Relaxed surfaces of Mg5Ta3N8 (R-3m)

Miller indices refer to the conventional cell with roughly a = 6.2 Å, c = 15.3 Å. A slab's termination, or an adsorbate's site, needn't be the most stable one. Unless it was free, the lattice is the bulk crystal's, which may come from another functional.

A (0001) slab (15 Mg, 24 N and 9 Ta atoms), relaxed in r2SCAN with the first 20 atoms held:
48
Lattice="6.1522 0 0 -3.0761 5.3279 0 0 0 30.0656" pbc="T T F"
Mg 1.538 0.888 12.505
Mg 4.614 0.888 12.505
Mg 0 3.552 12.505
Mg 3.076 3.552 12.505
N 0 1.832 13.846
N 3.076 1.776 13.825
N -1.489 4.412 13.846
N 1.489 4.412 13.846
Mg 0 0 15.033
Ta 3.076 0 15.033
Ta -1.538 2.664 15.033
Ta 1.538 2.664 15.033
N 1.587 0.916 16.219
N 4.565 0.916 16.219
N 3.076 3.496 16.219
N 0 3.552 16.241
Mg 0 1.776 17.56
Mg 3.076 1.776 17.56
Mg -1.538 4.44 17.56
Mg 1.538 4.44 17.56
Mg 1.583 2.589 7.683
Mg 4.569 2.589 7.683
N 0 3.519 8.781
N 3.076 3.595 8.8
N 1.484 0.935 8.871
N 4.668 0.935 8.871
Ta -1.539 4.634 9.798
Ta 1.539 4.634 9.798
Mg 3.076 1.824 10.073
Ta 0 1.91 10.153
N 0 5.271 11.145
N 3.076 5.316 11.149
N -1.48 2.666 11.232
N 1.48 2.666 11.232
N 3.076 0.044 18.881
N 1.564 2.651 18.878
N 4.588 2.651 18.878
N 3.076 5.278 18.878
Ta 1.537 1.041 20.017
Ta 4.615 1.041 20.017
Mg 0 3.581 20.136
Ta 3.076 3.662 20.324
N 0 1.683 21.13
N 3.076 1.738 21.165
N -1.613 4.526 21.315
N 1.613 4.526 21.315
Mg 0 5.293 22.396
Mg 0 0.187 22.51
